Relaxed structures from a DFT study of interstitial H near the interface of Hf0.5Zr0.5O2/SiO2 on Si(001)

They can include metastable forms and reference structures, such as a clean host or a free molecule. Learned potentials proposed many of the starting structures, and made any amorphous part.

A periodic cell (H5Hf17O130Si122Zr16, charge -1), relaxed in r2SCAN:
290
Lattice="10.8885 0 0 0 10.8885 0 1.0861 -0.355 38.0228" pbc="T T T"
O 8.379 8.001 0.217
O 2.953 2.653 0.253
Si 4.106 3.805 0.335
Si 9.475 9.204 0.262
Si 7.286 6.82 0.442
Si 2.051 6.996 0.369
Si 1.765 1.566 0.523
Si 4.178 9.316 0.457
Si 7.546 1.71 0.605
Si 9.204 3.51 0.678
Si 0.284 8.093 1.538
Si 5.736 2.723 1.704
Si 3.065 5.41 1.734
Si 5.712 8.07 1.711
Si 2.955 10.836 1.745
Si 8.523 10.827 1.748
Si 0.177 2.667 1.824
Si 8.342 5.304 1.88
Si 9.834 6.742 3.018
Si 1.57 9.446 3.041
Si 4.359 1.324 3.054
Si 1.6 4.083 3.071
Si 4.388 6.742 3.136
Si 7.072 9.477 3.052
Si 9.836 1.236 3.2
Si 6.957 4.04 3.228
Si 2.97 2.684 4.406
Si 2.96 8.115 4.416
Si 8.449 8.103 4.393
Si 5.698 10.833 4.423
Si 8.402 2.639 4.471
Si 0.262 5.421 4.451
Si 0.298 10.779 4.515
Si 5.665 5.411 4.574
Si 1.646 1.316 5.812
Si 7.04 1.292 5.816
Si 4.279 4.025 5.842
Si 9.778 4.034 5.799
Si 1.612 6.771 5.806
Si 7.095 6.779 5.829
Si 9.773 9.443 5.819
Si 4.325 9.481 5.793
Si 8.411 -0.064 7.154
Si 2.99 -0.037 7.184
Si 0.255 2.673 7.16
Si 5.677 2.667 7.157
Si 2.943 5.412 7.177
Si 8.43 5.392 7.185
Si 0.246 8.098 7.179
Si 5.702 8.134 7.168
Si 4.348 1.329 8.549
Si 9.757 1.31 8.509
Si 7.033 4.027 8.519
Si 1.592 4.06 8.53
Si 4.329 6.757 8.523
Si 1.603 9.475 8.519
Si 7.062 9.494 8.537
Si 9.778 6.756 8.559
Si 11.095 -0.073 9.859
Si 5.726 -0.021 9.895
Si 2.989 2.732 9.87
Si 8.38 2.657 9.878
Si 5.683 5.392 9.888
Si 11.125 5.393 9.915
Si 2.982 8.132 9.881
Si 8.402 8.125 9.907
Si 1.592 1.331 11.108
Si 9.707 4.038 11.226
Si 1.612 6.776 11.243
Si 4.378 9.496 11.221
Si 7.056 1.316 11.316
Si 4.348 4.059 11.303
Si 7.018 6.767 11.25
Si 9.737 9.49 11.296
Si 2.996 0.042 12.44
Si 11.083 2.61 12.462
Si 8.363 5.414 12.609
Si 2.992 5.474 12.629
Si 5.703 8.144 12.647
Si 11.139 8.128 12.61
Si 8.358 -0.081 12.722
Si 5.708 2.687 12.692
Si 1.551 4.004 13.732
Si 1.69 9.568 13.783
Si 4.306 1.275 13.968
Si 9.801 1.288 13.964
Si 9.755 6.774 13.96
Si 7.031 4.086 14.071
Si 4.272 6.895 14.065
Si 7.02 9.443 14.172
Si 2.645 2.487 15.092
Si 10.964 5.146 15.101
Si 0.577 0.15 15.195
Si 8.746 2.933 15.231
Si 5.858 5.746 15.334
Si 3.3 8.745 15.263
Si 5.122 10.363 15.275
Si 8.256 7.816 15.474
O 1.591 1.356 15.629
O 9.875 4.043 15.706
O 7.081 6.73 15.795
H 0.879 5.777 16.171
O 3.058 3.314 16.425
O 8.191 2.17 16.564
O 11.221 10.224 16.597
H 5.41 -0.099 16.674
O 5.066 5.429 16.721
O 2.517 8.638 16.732
O 8.932 8.114 16.944
Si 1.305 9.347 17.581
O 6.493 3.626 17.847
Si 7.845 2.754 18.04
Si 2.581 3.375 17.974
O 10.017 5.918 17.956
O 1.06 3.983 18.079
Si 5.295 4.677 18.129
Si 9.789 7.508 18.198
O 11.242 8.222 18.243
O 9.221 3.49 18.53
O 2.649 1.891 18.581
O 3.821 4.201 18.646
Si 10.497 4.519 18.649
O 1.971 10.255 18.737
O 7.363 1.588 19.018
O 5.903 5.621 19.287
Si 2.049 0.767 19.564
O 8.992 7.761 19.607
O 11.428 1.27 19.907
O 6.59 10.148 19.996
O 10.733 4.819 20.206
Si 7.477 0.604 20.287
O 9.078 0.309 20.405
Si 6.346 5.279 20.812
O 2.915 0.626 20.908
Si 10.332 1.071 21.058
O 7.801 4.638 21.059
Si 9.195 8.067 21.199
Hf 5.953 8.889 21.36
O 5.267 4.233 21.456
O 6.335 6.761 21.485
O 10.393 9.023 21.495
O 7.063 1.259 21.69
O 3.241 5.821 21.689
Zr 9.699 4.527 21.819
O 9.984 2.473 21.861
O 4.089 8.31 21.856
O 7.858 8.665 22.009
O 9.336 6.677 22.077
O 2.848 3.2 22.181
Si 3.876 4.43 22.227
O 1.508 7.723 22.187
O 10.94 0.334 22.368
Si 2.99 7.25 22.39
O 5.342 10.376 22.61
Hf 3.148 1.111 22.822
O 11.277 4.844 23.136
Zr 11.54 9.295 23.127
Zr 7.568 6.731 23.333
O 2.537 10.032 23.299
Hf 6.554 0.93 23.592
O 4.887 2.044 23.612
O 1.56 1.871 23.729
O 6.428 5.111 23.821
O 3.812 4.664 23.881
O 8.831 4.954 23.92
Hf 10.399 1.605 23.982
O 8.382 2.051 24.018
O 5.845 7.721 24.015
O 3.324 7.277 24.06
Hf 1.815 3.885 24.195
Zr 4.394 9.286 24.172
Zr 10.41 6.119 24.719
O 11.453 7.925 24.703
O 10.599 -0.19 24.792
O 8.699 7.576 24.77
O 6.2 10.238 24.933
Zr 7.483 3.709 25.038
Hf 5.006 6.026 25.002
O 3.68 0.417 25.079
O 10.967 3.129 25.272
O 1.366 5.554 25.452
O 6.556 1.77 25.583
Zr 4.515 2.313 25.791
O 2.665 3.091 25.936
O 5.558 4.127 25.942
Hf 2.117 7.384 26.056
O 3.685 8.833 26.072
O 6.661 6.388 26.306
O 3.735 6.114 26.545
O 8.559 9.867 26.537
O 9.747 6.095 26.57
Zr 6.77 -0.144 26.835
Hf 8.263 7.7 26.789
Hf 10.472 10.491 26.846
O 1.415 0.843 26.9
O 7.967 3.863 26.927
O 1.263 9.202 26.906
Zr 2.987 10.551 26.95
O 9.883 1.53 27.124
Hf 0.889 2.787 27.199
O 4.676 0.965 27.392
O 6.488 8.888 27.635
Zr 6.472 5.035 27.924
O 9.957 8.083 27.978
O 10.379 4.018 28.131
O 1.813 6.901 28.07
O 7.241 1.24 28.251
O 4.85 3.745 28.438
O 2.209 3.822 28.39
Hf 8.848 2.638 28.451
O 8.016 6.322 28.503
Zr 3.323 5.524 28.55
Hf 9.97 5.988 28.721
O 5.173 6.488 28.897
O 2.783 9.755 28.925
O 10.579 10.42 28.937
Zr 11.713 8.633 29.028
Zr 5.557 1.991 29.279
O 0.865 1.945 29.391
O 7.223 3.571 29.418
Hf 5.737 8.412 29.474
O 5.365 10.544 29.733
O 3.662 1.572 29.955
O 11.026 7.105 30.144
O 9.22 1.986 30.321
Hf 2.274 3.028 30.294
O 9.532 4.909 30.461
O 2.87 5.151 30.454
O 7.324 8.258 30.492
Hf 3.56 10.427 30.606
Zr 10.834 0.596 30.657
O 4.381 8.537 30.993
O 0.955 9.482 30.954
O 5.723 2.62 31.326
Zr 7.84 3.369 31.498
O 11.755 3.798 31.634
O 1.902 0.971 31.717
Si 10.376 4.69 31.827
O 6.876 5.103 31.968
Si 7.67 8.495 32.053
O 3.366 3.434 32.22
Hf 11.139 7.993 32.195
O 9.811 0.145 32.327
O 2.351 7.278 32.346
O 9.16 8.002 32.284
O 7.385 10.039 32.418
Zr 2.325 5.242 32.529
Si 4.741 2.693 32.623
O 11.121 5.937 32.571
O 7.717 1.769 32.716
O 9.279 3.99 32.742
O 3.167 9.912 32.782
O 6.518 7.676 32.932
Si 8.352 0.331 33
O 4.222 1.191 32.99
Si 2.71 0.552 33.093
Hf 4.027 7.992 33.054
O 4.728 6.048 33.154
Si 6.381 6.006 33.173
H 10.759 2.781 33.776
O 5.405 3.372 33.958
O 11.222 8.728 34.043
O 1.925 0.85 34.445
O 2.337 5.263 34.497
O 7.328 5.738 34.5
O 8.338 0.114 34.628
O 3.375 7.682 34.924
Si 10.348 3.243 35.086
O 9.854 4.795 35.301
O 9.325 7.359 35.295
Si 5.228 2.808 35.492
Si 8.643 5.894 35.47
Si 2.442 6.494 35.541
Si 10.764 8.127 35.456
O 6.367 1.65 35.613
O 3.649 2.415 35.559
O 9.019 2.453 35.603
Si 7.952 1.242 35.71
Si 2.153 1.803 35.748
O 11.787 2.83 35.863
O 11.853 7.033 35.933
O 10.738 9.224 36.696
O 5.511 3.8 36.77
O 8.043 5.814 37.002
O 2.937 5.878 36.972
O 2.21 0.859 37.076
O 8.164 0.669 37.21
H 5.881 9.579 37.277
H 10.63 3.823 37.442
O 4.147 7.864 38.001

A periodic cell (H5Hf17O130Si122Zr16, charge +1), relaxed in r2SCAN:
290
Lattice="10.8885 0 0 0 10.8885 0 1.0861 -0.355 38.0228" pbc="T T T"
O 2.862 2.722 0.125
O 8.345 8.082 0.151
Si 4.036 3.852 0.286
Si 9.485 9.238 0.297
Si 1.602 1.726 0.421
Si 1.995 7.065 0.417
Si 4.107 9.377 0.413
Si 7.213 6.963 0.515
Si 7.523 1.806 0.584
Si 9.195 3.579 0.627
Si 2.836 0.045 1.614
Si 0.252 8.15 1.6
Si 8.493 0.014 1.713
Si 5.679 2.783 1.659
Si 3.033 5.457 1.722
Si 5.643 8.197 1.743
Si 8.32 5.384 1.818
Si 0.119 2.761 1.863
Si 4.279 1.375 2.98
Si 9.788 6.788 3.031
Si 1.549 9.544 3.027
Si 1.571 4.156 3.083
Si 4.352 6.802 3.129
Si 7.045 9.569 3.053
Si 9.796 1.289 3.198
Si 6.931 4.101 3.171
Si 5.64 0.027 4.39
Si 2.94 2.736 4.386
Si 8.358 2.701 4.446
Si 2.928 8.187 4.399
Si 8.409 8.169 4.389
Si 0.228 5.484 4.461
Si 5.651 5.468 4.544
Si 0.265 10.843 4.513
Si 1.617 1.377 5.804
Si 6.991 1.362 5.792
Si 4.259 4.081 5.813
Si 9.741 4.086 5.788
Si 1.58 6.846 5.797
Si 7.062 6.837 5.819
Si 4.298 9.543 5.776
Si 9.743 9.5 5.812
Si 8.37 -0.001 7.129
Si 0.223 2.73 7.149
Si 5.646 2.731 7.149
Si 2.92 5.471 7.149
Si 2.962 0.019 7.172
Si 8.401 5.449 7.175
Si 0.215 8.16 7.177
Si 5.671 8.193 7.154
Si 4.324 1.382 8.537
Si 9.725 1.362 8.492
Si 1.57 4.118 8.509
Si 7.007 4.084 8.512
Si 4.303 6.81 8.508
Si 1.579 9.531 8.513
Si 7.036 9.549 8.521
Si 9.752 6.808 8.551
Si 11.065 -0.019 9.846
Si 5.702 0.029 9.885
Si 8.356 2.71 9.867
Si 2.964 2.786 9.853
Si 5.658 5.447 9.877
Si 11.105 5.446 9.902
Si 2.958 8.182 9.872
Si 8.377 8.179 9.894
Si 1.57 1.383 11.091
Si 9.691 4.087 11.214
Si 1.592 6.825 11.235
Si 6.997 6.818 11.24
Si 4.361 9.539 11.213
Si 7.036 1.363 11.305
Si 4.326 4.107 11.29
Si 9.715 9.54 11.286
Si 2.975 0.088 12.421
Si 11.068 2.658 12.451
Si 2.973 5.518 12.621
Si 8.347 5.464 12.596
Si 5.687 8.187 12.647
Si 11.119 8.178 12.599
Si 8.338 -0.034 12.715
Si 5.687 2.733 12.678
Si 1.537 4.045 13.727
Si 1.676 9.612 13.769
Si 4.289 1.313 13.95
Si 9.793 1.33 13.951
Si 9.74 6.82 13.952
Si 7.02 4.126 14.053
Si 4.26 6.925 14.063
Si 7.007 9.488 14.172
Si 2.634 2.521 15.081
Si 10.949 5.189 15.092
Si 0.567 0.191 15.188
Si 8.739 2.976 15.212
Si 3.286 8.776 15.243
Si 5.855 5.775 15.331
Si 5.101 10.404 15.264
Si 8.245 7.854 15.476
O 1.577 1.398 15.634
O 9.858 4.09 15.706
O 7.067 6.771 15.789
H 0.858 5.819 16.168
O 3.073 3.341 16.417
O 8.186 2.204 16.545
O 11.209 10.256 16.59
H 5.378 -0.05 16.664
O 5.103 5.431 16.737
O 2.496 8.65 16.71
O 8.915 8.122 16.962
Si 1.293 9.365 17.557
O 6.487 3.594 17.91
Si 7.862 2.748 18.032
Si 2.597 3.394 17.961
O 10.029 5.931 17.983
O 1.071 3.989 18.074
Si 5.308 4.675 18.139
Si 9.788 7.522 18.2
O 11.229 8.255 18.25
O 9.23 3.494 18.535
O 2.677 1.91 18.575
Si 10.51 4.518 18.636
O 3.827 4.221 18.655
O 1.978 10.264 18.718
O 7.439 1.547 19.002
O 5.924 5.609 19.315
Si 2.071 0.773 19.53
O 9.003 7.749 19.634
O 11.456 1.284 19.902
O 6.65 10.114 19.998
O 10.754 4.79 20.209
Si 7.525 0.581 20.277
O 9.12 0.275 20.455
Si 6.374 5.234 20.824
O 2.937 0.612 20.885
Si 10.386 1.048 21.062
O 7.833 4.606 21.1
Si 9.209 8.029 21.222
Hf 5.998 8.834 21.322
O 5.301 4.18 21.473
O 6.354 6.705 21.531
O 10.394 8.991 21.553
O 7.081 1.243 21.675
O 3.275 5.779 21.709
Zr 9.742 4.503 21.813
O 10.033 2.436 21.901
O 4.148 8.265 21.953
O 7.866 8.614 22.044
O 9.358 6.639 22.107
O 2.86 3.168 22.195
Si 3.907 4.382 22.23
O 1.551 7.694 22.192
O 11.038 0.31 22.358
Si 3.022 7.199 22.418
O 5.412 10.299 22.603
Hf 3.149 1.067 22.788
Zr 0.687 9.249 23.134
O 11.313 4.823 23.171
O 2.579 9.997 23.309
Zr 7.594 6.662 23.354
Hf 6.588 0.878 23.56
O 4.898 1.962 23.604
O 1.602 1.839 23.769
O 3.855 4.604 23.895
O 6.469 5.035 23.864
Hf 10.439 1.576 23.957
O 8.417 1.995 24.032
O 8.868 4.894 23.965
O 3.339 7.209 24.095
O 5.88 7.63 24.1
Hf 1.856 3.848 24.203
Zr 4.439 9.216 24.154
O 11.478 7.855 24.719
O 10.625 -0.227 24.781
Zr 10.437 6.042 24.773
O 8.728 7.48 24.835
O 6.254 10.171 24.921
Hf 5.041 5.949 25.027
O 3.717 0.345 25.117
Zr 7.527 3.638 25.061
O 10.99 3.101 25.291
O 1.397 5.492 25.509
O 6.584 1.7 25.578
Zr 4.541 2.233 25.764
O 2.7 3.039 25.955
O 5.594 4.05 25.987
Hf 2.149 7.338 26.055
O 3.71 8.778 26.083
O 6.704 6.301 26.376
O 3.77 6.057 26.571
O 8.633 9.762 26.582
O 9.784 6.011 26.663
Zr 6.833 -0.232 26.797
Hf 8.305 7.599 26.832
Hf 10.535 10.465 26.819
O 1.461 0.807 26.922
O 1.267 9.14 26.928
O 7.997 3.766 26.976
Zr 3.033 10.492 26.956
O 9.933 1.49 27.107
Hf 0.921 2.746 27.184
O 4.717 0.906 27.405
O 6.525 8.815 27.637
Zr 6.491 4.944 27.943
O 1.871 6.878 28.103
O 9.956 7.93 28.116
O 7.285 1.146 28.246
O 10.389 3.938 28.271
Hf 8.876 2.523 28.449
O 2.229 3.779 28.394
O 4.889 3.676 28.509
Zr 3.35 5.488 28.543
O 8.021 6.185 28.62
Hf 9.951 5.876 28.815
O 5.199 6.427 28.933
O 10.605 10.348 28.927
Zr 11.709 8.531 29.04
O 2.777 9.7 28.954
Zr 5.602 1.891 29.255
O 0.897 1.879 29.431
O 7.283 3.475 29.474
Hf 5.781 8.348 29.465
O 5.4 10.47 29.729
O 3.717 1.5 29.954
O 11.06 6.946 30.221
Hf 2.343 2.957 30.266
O 9.243 1.893 30.354
O 2.896 5.111 30.459
O 7.377 8.222 30.485
Hf 3.595 10.371 30.592
Zr 10.869 0.503 30.652
O 9.532 4.688 30.829
O 4.422 8.48 31.007
O 0.909 9.372 30.974
O 5.831 2.505 31.328
Zr 7.9 3.261 31.472
O 1.96 0.872 31.68
O 1.038 3.694 31.725
Si 10.568 4.516 32.043
Si 7.703 8.432 32.05
O 3.49 3.367 32.148
O 7.044 4.973 32.141
Hf 11.153 7.866 32.182
O 2.384 7.221 32.337
O 9.168 7.877 32.323
O 9.876 0.116 32.383
O 7.455 9.976 32.441
Zr 2.512 5.178 32.515
Si 4.823 2.597 32.604
O 7.799 1.736 32.735
O 11.223 5.821 32.732
O 3.188 9.847 32.795
O 6.504 7.616 32.886
Si 8.407 0.277 33.026
O 4.258 1.118 32.996
Hf 4.041 7.982 33.013
Si 2.738 0.491 33.076
O 4.716 5.979 33.081
O 9.762 3.625 33.177
Si 6.366 5.961 33.183
O 5.426 3.332 33.932
O 11.217 8.718 34.022
O 1.903 0.799 34.392
O 2.449 5.165 34.526
O 7.197 5.803 34.591
O 8.299 0.129 34.656
Si 9.991 3.461 34.821
O 3.306 7.668 34.913
O 11.505 2.905 35.173
O 9.204 7.498 35.329
O 3.478 2.55 35.415
O 8.75 2.614 35.371
O 9.729 4.996 35.378
Si 10.67 8.202 35.411
Si 1.955 1.957 35.535
Si 5.104 2.818 35.463
Si 2.494 6.422 35.507
O 6.199 1.6 35.618
H 11.101 5.976 35.605
Si 8.453 6.069 35.572
Si 7.813 1.299 35.661
O 11.665 6.798 35.678
O 5.422 3.839 36.697
O 10.91 9.15 36.7
O 1.863 1.266 36.995
O 2.744 5.953 37.02
O 8.184 0.823 37.146
O 7.872 5.978 37.071
H 5.833 9.589 37.217
H 10.755 3.641 37.312
O 4.117 7.875 37.95

A periodic cell (H5Hf17O130Si122Zr16, charge +1), relaxed in r2SCAN:
290
Lattice="10.8885 0 0 0 10.8885 0 1.0861 -0.355 38.0228" pbc="T T T"
O 2.849 2.744 0.123
O 8.321 8.115 0.175
Si 4.032 3.866 0.298
Si 9.445 9.289 0.272
Si 1.602 1.737 0.439
Si 2.001 7.073 0.438
Si 4.105 9.397 0.428
Si 7.203 6.978 0.506
Si 7.506 1.804 0.589
Si 9.178 3.583 0.616
Si 2.835 0.061 1.631
Si 0.23 8.176 1.565
Si 8.478 0.029 1.735
Si 5.671 2.793 1.664
Si 3.033 5.469 1.744
Si 5.636 8.205 1.749
Si 8.312 5.396 1.805
Si 0.104 2.775 1.86
Si 4.273 1.392 2.993
Si 9.781 6.808 3.013
Si 1.531 9.55 3.018
Si 1.559 4.166 3.087
Si 4.349 6.817 3.144
Si 7.031 9.581 3.063
Si 9.787 1.306 3.206
Si 6.928 4.116 3.168
Si 5.63 0.039 4.399
Si 2.929 2.75 4.393
Si 2.914 8.201 4.399
Si 8.402 8.178 4.386
Si 0.259 -0.035 4.512
Si 8.351 2.718 4.451
Si 0.215 5.504 4.454
Si 5.65 5.479 4.548
Si 1.609 1.386 5.807
Si 6.984 1.376 5.795
Si 4.253 4.094 5.815
Si 9.734 4.104 5.788
Si 7.059 6.848 5.822
Si 1.571 6.858 5.796
Si 9.736 9.511 5.809
Si 4.285 9.555 5.779
Si 8.364 0.01 7.128
Si 0.215 2.743 7.148
Si 2.912 5.484 7.149
Si 2.953 0.03 7.176
Si 5.639 2.743 7.152
Si 8.395 5.462 7.179
Si 0.207 8.172 7.177
Si 5.663 8.204 7.153
Si 4.317 1.393 8.539
Si 9.718 1.374 8.491
Si 1.564 4.129 8.508
Si 7.001 4.095 8.513
Si 4.296 6.821 8.508
Si 1.571 9.541 8.515
Si 7.029 9.56 8.52
Si 9.747 6.82 8.553
Si 11.058 -0.008 9.845
Si 5.696 0.039 9.885
Si 8.349 2.72 9.867
Si 2.957 2.797 9.853
Si 5.651 5.459 9.877
Si 11.1 5.456 9.902
Si 2.952 8.192 9.872
Si 8.37 8.19 9.894
Si 1.564 1.393 11.09
Si 9.685 4.096 11.212
Si 1.587 6.834 11.236
Si 6.992 6.829 11.24
Si 4.355 9.549 11.213
Si 7.03 1.372 11.304
Si 4.32 4.117 11.29
Si 9.708 9.55 11.285
Si 2.969 0.097 12.419
Si 11.063 2.668 12.45
Si 2.967 5.527 12.621
Si 8.341 5.474 12.593
Si 5.682 8.196 12.646
Si 11.112 8.188 12.598
Si 8.332 -0.024 12.716
Si 5.681 2.742 12.676
Si 1.532 4.053 13.727
Si 1.671 9.621 13.768
Si 4.284 1.321 13.947
Si 9.789 1.339 13.949
Si 9.735 6.828 13.951
Si 7.016 4.134 14.051
Si 4.256 6.933 14.062
Si 7.002 9.497 14.173
Si 2.63 2.528 15.078
Si 10.944 5.197 15.09
Si 0.563 0.2 15.187
Si 8.735 2.985 15.209
Si 3.282 8.783 15.24
Si 5.851 5.783 15.327
Si 5.095 10.412 15.263
Si 8.239 7.862 15.473
O 1.573 1.407 15.637
O 9.853 4.099 15.709
O 7.061 6.779 15.791
H 0.851 5.828 16.167
O 3.074 3.346 16.414
O 8.183 2.211 16.542
O 11.205 10.263 16.59
H 5.37 -0.042 16.663
O 5.101 5.434 16.735
O 2.492 8.655 16.708
O 8.911 8.127 16.961
Si 1.289 9.37 17.553
O 6.484 3.595 17.915
Si 7.861 2.751 18.03
Si 2.596 3.398 17.957
O 10.026 5.935 17.984
O 1.07 3.992 18.071
Si 5.305 4.678 18.136
Si 9.786 7.526 18.195
O 11.225 8.261 18.249
O 9.228 3.498 18.537
O 2.677 1.915 18.573
Si 10.508 4.521 18.63
O 3.824 4.226 18.655
O 1.975 10.267 18.716
O 7.442 1.548 19.001
O 5.923 5.612 19.313
Si 2.07 0.777 19.524
O 9.001 7.751 19.634
O 0.568 1.289 19.9
O 6.654 10.114 19.996
O 10.755 4.79 20.205
Si 7.527 0.582 20.274
O 9.121 0.276 20.457
Si 6.373 5.233 20.819
O 2.937 0.614 20.88
Si 10.389 1.049 21.06
O 7.832 4.608 21.101
Si 9.21 8.028 21.219
Hf 6 8.83 21.314
O 5.3 4.178 21.468
O 6.353 6.703 21.53
O 10.391 8.994 21.554
O 7.08 1.244 21.673
O 3.273 5.778 21.702
Zr 9.744 4.502 21.807
O 10.033 2.435 21.903
O 4.149 8.264 21.948
O 7.866 8.609 22.043
O 9.363 6.638 22.105
O 2.857 3.167 22.191
Si 3.904 4.382 22.221
O 1.552 7.696 22.186
O 11.045 0.312 22.355
Si 3.022 7.199 22.411
O 5.416 10.294 22.599
Hf 3.147 1.066 22.781
Zr 0.688 9.249 23.13
O 11.315 4.819 23.17
Zr 7.598 6.657 23.346
O 2.582 9.997 23.307
Hf 6.587 0.875 23.555
O 4.896 1.956 23.603
O 1.605 1.839 23.773
O 3.855 4.603 23.887
O 6.472 5.028 23.857
Hf 10.44 1.573 23.954
O 8.418 1.989 24.033
O 8.868 4.888 23.962
O 3.339 7.209 24.088
O 5.884 7.625 24.096
Zr 4.441 9.213 24.149
Hf 1.859 3.848 24.201
O 11.474 7.852 24.712
O 10.627 -0.229 24.781
Zr 10.435 6.035 24.773
O 8.727 7.472 24.834
O 6.256 10.166 24.917
Hf 5.049 5.944 25.013
O 3.719 0.339 25.122
Zr 7.529 3.632 25.059
O 10.99 3.099 25.291
O 1.397 5.491 25.506
O 6.582 1.694 25.577
Zr 4.541 2.225 25.765
O 2.701 3.043 25.958
O 5.595 4.044 25.983
Hf 2.143 7.344 26.04
O 3.711 8.772 26.08
O 6.707 6.289 26.373
O 3.767 6.05 26.549
O 8.637 9.754 26.582
O 9.784 6.001 26.663
Zr 6.837 -0.239 26.791
Hf 8.307 7.589 26.831
Hf 10.538 10.459 26.82
O 1.465 0.803 26.923
O 1.266 9.135 26.925
O 7.999 3.752 26.976
Zr 3.034 10.485 26.958
O 9.938 1.485 27.11
Hf 0.917 2.74 27.177
O 4.718 0.901 27.408
O 6.521 8.807 27.625
Zr 6.5 4.929 27.941
O 1.882 6.874 28.089
O 9.957 7.919 28.117
O 7.288 1.137 28.246
O 10.392 3.928 28.274
O 2.224 3.772 28.403
Hf 8.879 2.513 28.455
O 4.89 3.664 28.505
Zr 3.355 5.477 28.484
O 8.02 6.174 28.619
Hf 9.952 5.868 28.823
O 5.188 6.412 28.913
O 10.604 10.337 28.929
Zr 11.707 8.516 29.049
O 2.772 9.692 28.955
Zr 5.61 1.88 29.259
O 0.903 1.859 29.44
Hf 5.766 8.335 29.446
O 7.288 3.465 29.479
O 5.399 10.46 29.722
O 3.724 1.487 29.961
O 11.071 6.931 30.215
Hf 2.344 2.93 30.257
O 9.248 1.884 30.358
O 2.898 5.147 30.437
O 7.357 8.191 30.468
Hf 3.596 10.357 30.59
Zr 10.864 0.479 30.663
O 9.539 4.685 30.835
O 4.414 8.468 30.991
O 0.9 9.362 30.983
O 5.836 2.499 31.333
Zr 7.913 3.248 31.485
O 1.961 0.867 31.688
O 1.067 3.713 31.702
Si 10.589 4.517 32.038
Si 7.679 8.406 32.033
O 3.504 3.394 32.144
O 7.041 4.954 32.156
Hf 11.128 7.881 32.226
O 9.139 7.842 32.304
O 9.852 0.079 32.374
Zr 2.556 5.245 32.39
O 2.4 7.259 32.361
O 7.428 9.954 32.409
Si 4.83 2.614 32.608
O 7.802 1.715 32.737
O 11.264 5.821 32.717
O 3.222 9.857 32.798
O 6.458 7.598 32.862
Si 8.383 0.242 33.024
O 4.255 1.145 33.016
Hf 4.089 7.999 33.024
Si 2.748 0.495 33.08
O 4.685 5.947 33.058
O 9.805 3.596 33.161
Si 6.349 5.938 33.197
O 5.434 3.351 33.936
O 11.169 8.739 34.016
O 1.904 0.799 34.395
O 8.243 0.057 34.645
O 2.374 5.226 34.611
O 7.171 5.837 34.601
Si 10.004 3.461 34.818
O 3.415 7.631 34.897
H 1.773 4.541 34.965
O 11.606 3.01 35.152
O 8.873 2.472 35.348
O 9.232 7.483 35.32
O 3.493 2.568 35.41
O 9.634 4.931 35.361
Si 1.986 1.943 35.546
Si 5.132 2.827 35.471
Si 10.707 8.194 35.455
O 6.231 1.616 35.604
Si 8.469 6.074 35.57
Si 2.428 6.587 35.618
Si 7.834 1.245 35.662
O 11.794 7.043 35.838
O 5.434 3.84 36.707
O 10.769 9.275 36.687
O 1.872 1.262 36.998
O 2.838 5.938 37.032
O 7.862 6.002 37.067
O 8.161 0.792 37.161
H 5.827 9.607 37.229
H 10.734 3.637 37.297
O 4.1 7.907 37.971
